Relaxed surfaces of Ti3GaO (Cmcm)

Miller indices refer to the conventional cell with roughly a = 3.1 Å, b = 10.5 Å, c = 8.4 Å. A slab's termination, or an adsorbate's site, needn't be the most stable one. Unless it was free, the lattice is the bulk crystal's, which may come from another functional.

A (130) slab (8 Ga, 8 O and 24 Ti atoms), relaxed in RPBE:
40
Lattice="7.1085 0 0 0 8.3872 0 0 0 22.8777" pbc="T T F"
Ga 2.004 6.29 7.298
O 5.021 0.037 7.805
O 5.021 4.156 7.805
Ti 7.048 4.544 7.794
Ti 4.684 6.29 7.844
Ti 7.048 8.037 7.794
Ga 0.962 2.097 8.052
Ti 3.015 0.345 8.255
Ti 5.353 2.097 8.331
Ti 3.015 3.849 8.255
Ga 7.05 6.29 9.74
Ti 5.026 4.508 10.018
Ti 2.657 6.29 9.997
Ti 5.026 8.072 10.018
O 2.934 0.023 10.31
O 2.934 4.17 10.31
Ti 0.85 0.404 10.42
Ti 0.85 3.79 10.42
Ti 3.291 2.097 10.552
Ga 5.949 2.097 10.882
Ga 5.019 6.29 11.996
Ti 0.568 6.29 12.325
Ti 3.01 4.598 12.457
Ti 3.01 7.983 12.457
O 0.926 4.217 12.568
O 0.926 8.364 12.568
Ti 5.942 0.315 12.86
Ti 1.203 2.097 12.88
Ti 5.942 3.879 12.86
Ga 3.918 2.097 13.137
Ti 5.615 6.29 14.546
Ti 0.845 4.538 14.622
Ti 0.845 8.042 14.622
Ga 2.897 6.29 14.825
Ti 6.284 2.097 15.034
Ti 3.919 0.35 15.084
Ti 3.919 3.843 15.084
O 5.947 4.231 15.072
O 5.947 8.35 15.072
Ga 1.856 2.097 15.58

A (130) slab with H added as an adsorbate (8 Ga, 1 H, 8 O and 24 Ti atoms), relaxed in RPBE with the first 20 atoms held:
41
Lattice="7.1085 0 0 0 8.3872 0 0 0 22.8777" pbc="T T F"
Ga 2.004 6.29 6.048
Ti 7.048 4.544 6.544
Ti 7.048 8.037 6.544
O 5.021 0.037 6.555
O 5.021 4.156 6.555
Ti 4.684 6.29 6.594
Ga 0.962 2.097 6.802
Ti 3.015 0.345 7.005
Ti 3.015 3.849 7.005
Ti 5.353 2.097 7.081
Ga 7.05 6.29 8.49
Ti 2.657 6.29 8.747
Ti 5.026 4.508 8.768
Ti 5.026 8.072 8.768
O 2.934 0.023 9.06
O 2.934 4.17 9.06
Ti 0.85 0.404 9.17
Ti 0.85 3.79 9.17
Ti 3.291 2.097 9.302
Ga 5.949 2.097 9.632
Ga 5.016 6.29 10.749
Ti 0.571 6.291 11.076
Ti 3.009 4.596 11.211
Ti 3.009 7.985 11.211
O 0.92 4.212 11.323
O 0.92 8.369 11.323
Ti 5.938 0.314 11.607
Ti 1.218 2.097 11.615
Ti 5.938 3.88 11.607
Ga 3.923 2.097 11.85
Ti 5.596 6.29 13.297
Ti 0.853 4.536 13.377
Ti 0.853 8.045 13.378
Ga 2.911 6.291 13.599
Ti 6.255 2.097 13.819
O 5.963 4.259 13.793
O 5.963 8.322 13.793
Ti 3.921 0.422 13.869
Ti 3.921 3.772 13.869
Ga 1.782 2.097 14.304
H 4.59 2.097 14.789

A (130) slab with H added as an adsorbate (8 Ga, 1 H, 8 O and 24 Ti atoms), relaxed in RPBE with the first 20 atoms held:
41
Lattice="7.1085 0 0 0 8.3872 0 0 0 22.8777" pbc="T T F"
Ga 2.004 6.29 6.048
Ti 7.048 4.544 6.544
Ti 7.048 8.037 6.544
O 5.021 0.037 6.555
O 5.021 4.156 6.555
Ti 4.684 6.29 6.594
Ga 0.962 2.097 6.802
Ti 3.015 0.345 7.005
Ti 3.015 3.849 7.005
Ti 5.353 2.097 7.081
Ga 7.05 6.29 8.49
Ti 2.657 6.29 8.747
Ti 5.026 4.508 8.768
Ti 5.026 8.072 8.768
O 2.934 0.023 9.06
O 2.934 4.17 9.06
Ti 0.85 0.404 9.17
Ti 0.85 3.79 9.17
Ti 3.291 2.097 9.302
Ga 5.949 2.097 9.632
Ga 5.019 6.29 10.785
Ti 0.57 6.29 11.052
Ti 3.002 4.583 11.197
Ti 3.002 7.998 11.197
O 0.93 4.228 11.338
O 0.93 8.353 11.338
Ti 5.955 0.323 11.609
Ti 1.2 2.097 11.631
Ti 5.955 3.87 11.609
Ga 3.909 2.097 11.87
Ti 0.845 4.614 13.401
Ti 5.664 6.29 13.373
Ti 0.845 7.967 13.401
Ga 2.968 6.29 13.539
O 5.919 0.034 13.805
Ti 3.915 0.363 13.82
Ti 6.324 2.097 13.787
Ti 3.915 3.83 13.82
O 5.919 4.16 13.805
Ga 1.868 2.097 14.324
H 0.28 6.29 14.268

A (130) slab with OH added as an adsorbate (8 Ga, 1 H, 9 O and 24 Ti atoms), relaxed in RPBE with the first 20 atoms held:
42
Lattice="7.1085 0 0 0 8.3872 0 0 0 22.8777" pbc="T T F"
Ga 2.004 6.29 6.048
Ti 7.048 4.544 6.544
Ti 7.048 8.037 6.544
O 5.021 0.037 6.555
O 5.021 4.156 6.555
Ti 4.684 6.29 6.594
Ga 0.962 2.097 6.802
Ti 3.015 0.345 7.005
Ti 3.015 3.849 7.005
Ti 5.353 2.097 7.081
Ga 7.05 6.29 8.49
Ti 2.657 6.29 8.747
Ti 5.026 4.508 8.768
Ti 5.026 8.072 8.768
O 2.934 0.023 9.06
O 2.934 4.17 9.06
Ti 0.85 0.404 9.17
Ti 0.85 3.79 9.17
Ti 3.291 2.097 9.302
Ga 5.949 2.097 9.632
Ga 5.016 6.291 10.748
Ti 0.571 6.291 11.076
Ti 3.007 4.598 11.208
Ti 3.008 7.984 11.208
O 0.917 4.216 11.322
O 0.917 8.366 11.322
Ti 5.936 0.312 11.6
Ti 1.214 2.097 11.601
Ti 5.935 3.883 11.599
Ga 3.922 2.097 11.864
Ti 5.594 6.291 13.291
Ti 0.867 4.523 13.381
Ti 0.868 8.06 13.382
Ga 2.917 6.29 13.601
Ti 6.256 2.097 13.809
O 5.971 4.285 13.776
O 5.972 8.297 13.776
Ti 3.903 0.433 13.894
Ti 3.904 3.761 13.896
Ga 1.721 2.098 14.289
O 4.715 2.098 15.184
H 4.768 2.096 16.152

A (130) slab with OH added as an adsorbate (8 Ga, 1 H, 9 O and 24 Ti atoms), relaxed in RPBE with the first 20 atoms held:
42
Lattice="7.1085 0 0 0 8.3872 0 0 0 22.8777" pbc="T T F"
Ga 2.004 6.29 6.048
Ti 7.048 4.544 6.544
Ti 7.048 8.037 6.544
O 5.021 0.037 6.555
O 5.021 4.156 6.555
Ti 4.684 6.29 6.594
Ga 0.962 2.097 6.802
Ti 3.015 0.345 7.005
Ti 3.015 3.849 7.005
Ti 5.353 2.097 7.081
Ga 7.05 6.29 8.49
Ti 2.657 6.29 8.747
Ti 5.026 4.508 8.768
Ti 5.026 8.072 8.768
O 2.934 0.023 9.06
O 2.934 4.17 9.06
Ti 0.85 0.404 9.17
Ti 0.85 3.79 9.17
Ti 3.291 2.097 9.302
Ga 5.949 2.097 9.632
Ga 5.025 6.29 10.783
Ti 0.584 6.29 11.067
Ti 3.007 4.575 11.188
Ti 3.007 8.006 11.188
O 0.936 4.223 11.349
O 0.936 8.358 11.349
Ti 5.971 0.311 11.597
Ti 5.971 3.883 11.597
Ti 1.222 2.097 11.656
Ga 3.936 2.097 11.849
Ti 0.877 4.606 13.438
Ti 5.668 6.29 13.38
Ti 0.877 7.974 13.438
Ga 3.021 6.29 13.455
O 5.895 0.079 13.787
Ti 3.89 0.377 13.804
Ti 6.328 2.097 13.79
Ti 3.89 3.817 13.804
O 5.895 4.114 13.787
Ga 1.848 2.097 14.366
O 0.215 6.29 14.661
H 0.272 6.29 15.63

A (130) slab with N added as an adsorbate (8 Ga, 1 N, 8 O and 24 Ti atoms), relaxed in RPBE with the first 20 atoms held:
41
Lattice="7.1085 0 0 0 8.3872 0 0 0 22.8777" pbc="T T F"
Ga 2.004 6.29 6.048
Ti 7.048 4.544 6.544
Ti 7.048 8.037 6.544
O 5.021 0.037 6.555
O 5.021 4.156 6.555
Ti 4.684 6.29 6.594
Ga 0.962 2.097 6.802
Ti 3.015 0.345 7.005
Ti 3.015 3.849 7.005
Ti 5.353 2.097 7.081
Ga 7.05 6.29 8.49
Ti 2.657 6.29 8.747
Ti 5.026 4.508 8.768
Ti 5.026 8.072 8.768
O 2.934 0.023 9.06
O 2.934 4.17 9.06
Ti 0.85 0.404 9.17
Ti 0.85 3.79 9.17
Ti 3.291 2.097 9.302
Ga 5.949 2.097 9.632
Ga 5.072 6.29 10.783
Ti 3.044 4.564 11.166
Ti 0.638 6.29 11.218
Ti 3.044 8.017 11.166
O 0.938 4.196 11.315
O 0.938 8.384 11.315
Ti 5.939 0.332 11.591
Ti 1.224 2.097 11.605
Ti 5.939 3.861 11.591
Ga 3.92 2.097 11.852
Ti 0.933 4.388 13.385
Ga 3.004 6.29 13.416
Ti 5.76 6.29 13.374
Ti 0.933 8.193 13.385
N 0.632 6.29 13.453
O 5.93 0.061 13.799
Ti 3.905 0.383 13.813
Ti 6.308 2.097 13.828
Ti 3.905 3.81 13.813
O 5.93 4.133 13.799
Ga 1.903 2.097 14.44

A (130) slab with N added as an adsorbate (8 Ga, 1 N, 8 O and 24 Ti atoms), relaxed in RPBE with the first 20 atoms held:
41
Lattice="7.1085 0 0 0 8.3872 0 0 0 22.8777" pbc="T T F"
Ga 2.004 6.29 6.048
Ti 7.048 4.544 6.544
Ti 7.048 8.037 6.544
O 5.021 0.037 6.555
O 5.021 4.156 6.555
Ti 4.684 6.29 6.594
Ga 0.962 2.097 6.802
Ti 3.015 0.345 7.005
Ti 3.015 3.849 7.005
Ti 5.353 2.097 7.081
Ga 7.05 6.29 8.49
Ti 2.657 6.29 8.747
Ti 5.026 4.508 8.768
Ti 5.026 8.072 8.768
O 2.934 0.023 9.06
O 2.934 4.17 9.06
Ti 0.85 0.404 9.17
Ti 0.85 3.79 9.17
Ti 3.291 2.097 9.302
Ga 5.949 2.097 9.632
Ga 5.015 6.29 10.74
Ti 0.581 6.29 11.084
Ti 3.006 4.569 11.177
Ti 3.006 8.012 11.177
O 0.911 4.201 11.33
O 0.911 8.38 11.33
Ti 5.937 0.316 11.621
Ti 1.217 2.097 11.605
Ti 5.937 3.878 11.621
Ga 3.937 2.097 11.849
Ti 5.61 6.29 13.267
Ti 0.859 4.487 13.392
Ti 0.859 8.094 13.392
Ga 2.854 6.29 13.493
O 5.952 4.301 13.808
O 5.952 8.28 13.808
Ti 3.923 0.324 13.926
Ti 6.085 2.097 13.897
Ti 3.923 3.87 13.926
Ga 1.704 2.097 14.363
N 4.142 2.097 14.643

A (130) slab with N added as an adsorbate (8 Ga, 1 N, 8 O and 24 Ti atoms), relaxed in RPBE with the first 21 atoms held:
41
Lattice="7.1085 0 0 0 8.3872 0 0 0 22.8777" pbc="T T F"
Ga 2.003 6.29 6.048
Ti 7.048 4.544 6.544
Ti 7.048 8.037 6.544
O 5.021 0.037 6.555
O 5.021 4.156 6.555
Ti 4.683 6.29 6.593
Ga 0.962 2.097 6.802
Ti 3.015 0.345 7.005
Ti 3.015 3.849 7.005
Ti 5.353 2.097 7.081
Ga 7.05 6.29 8.49
Ti 2.657 6.29 8.747
Ti 5.026 4.508 8.768
Ti 5.026 8.072 8.768
O 2.934 0.023 9.06
O 2.934 4.17 9.06
Ti 0.85 0.404 9.17
Ti 0.85 3.79 9.17
Ti 3.291 2.097 9.302
Ga 5.949 2.097 9.632
Ga 5.019 6.29 10.746
Ti 3.022 4.56 11.166
Ti 0.605 6.29 11.211
Ti 3.022 8.021 11.166
O 0.919 4.198 11.314
O 0.919 8.383 11.314
Ti 5.918 0.326 11.583
Ti 1.205 2.097 11.604
Ti 5.918 3.867 11.583
Ga 3.906 2.097 11.852
Ti 0.906 4.39 13.382
Ga 2.978 6.29 13.409
Ti 5.728 6.29 13.354
Ti 0.906 8.191 13.382
N 0.6 6.29 13.454
O 5.902 0.059 13.792
Ti 3.878 0.384 13.811
Ti 6.281 2.097 13.817
Ti 3.878 3.81 13.811
O 5.902 4.134 13.792
Ga 1.874 2.097 14.438

A (130) slab with S added as an adsorbate (8 Ga, 8 O, 1 S and 24 Ti atoms), relaxed in RPBE with the first 20 atoms held:
41
Lattice="7.1085 0 0 0 8.3872 0 0 0 22.8777" pbc="T T F"
Ga 2.004 6.29 6.048
Ti 7.048 4.544 6.544
Ti 7.048 8.037 6.544
O 5.021 0.037 6.555
O 5.021 4.156 6.555
Ti 4.684 6.29 6.594
Ga 0.962 2.097 6.802
Ti 3.015 0.345 7.005
Ti 3.015 3.849 7.005
Ti 5.353 2.097 7.081
Ga 7.05 6.29 8.49
Ti 2.657 6.29 8.747
Ti 5.026 4.508 8.768
Ti 5.026 8.072 8.768
O 2.934 0.023 9.06
O 2.934 4.17 9.06
Ti 0.85 0.404 9.17
Ti 0.85 3.79 9.17
Ti 3.291 2.097 9.302
Ga 5.949 2.097 9.632
Ga 5.009 6.29 10.741
Ti 0.572 6.29 11.07
Ti 2.999 4.603 11.192
Ti 2.999 7.978 11.192
O 0.909 4.21 11.322
O 0.91 8.371 11.322
Ti 5.936 0.3 11.595
Ti 1.225 2.097 11.598
Ti 5.936 3.893 11.595
Ga 3.924 2.097 11.908
Ti 5.571 6.29 13.271
Ti 0.844 4.511 13.378
Ti 0.844 8.069 13.379
Ga 2.883 6.29 13.575
O 5.958 4.296 13.751
O 5.958 8.285 13.751
Ti 3.885 0.391 13.946
Ti 6.178 2.097 13.871
Ti 3.886 3.802 13.947
Ga 1.707 2.097 14.286
S 4.523 2.095 15.614

A (130) slab with S added as an adsorbate (8 Ga, 8 O, 1 S and 24 Ti atoms), relaxed in RPBE with the first 20 atoms held:
41
Lattice="7.1085 0 0 0 8.3872 0 0 0 22.8777" pbc="T T F"
Ga 2.004 6.29 6.048
Ti 7.048 4.544 6.544
Ti 7.048 8.037 6.544
O 5.021 0.037 6.555
O 5.021 4.156 6.555
Ti 4.684 6.29 6.594
Ga 0.962 2.097 6.802
Ti 3.015 0.345 7.005
Ti 3.015 3.849 7.005
Ti 5.353 2.097 7.081
Ga 7.05 6.29 8.49
Ti 2.657 6.29 8.747
Ti 5.026 4.508 8.768
Ti 5.026 8.072 8.768
O 2.934 0.023 9.06
O 2.934 4.17 9.06
Ti 0.85 0.404 9.17
Ti 0.85 3.79 9.17
Ti 3.291 2.097 9.302
Ga 5.949 2.097 9.632
Ga 5.02 6.29 10.826
Ti 0.585 6.29 11.094
Ti 3 4.568 11.183
Ti 3 8.012 11.183
O 0.936 4.217 11.346
O 0.936 8.363 11.346
Ti 5.967 0.315 11.584
Ti 1.215 2.097 11.642
Ti 5.967 3.879 11.584
Ga 3.931 2.097 11.846
Ga 3.057 6.29 13.415
Ti 0.911 4.554 13.465
Ti 5.762 6.29 13.458
Ti 0.911 8.026 13.465
O 5.937 0.09 13.768
Ti 3.942 0.389 13.798
Ti 6.349 2.097 13.769
Ti 3.942 3.804 13.798
O 5.937 4.103 13.768
Ga 1.892 2.097 14.34
S 0.479 6.29 15.105
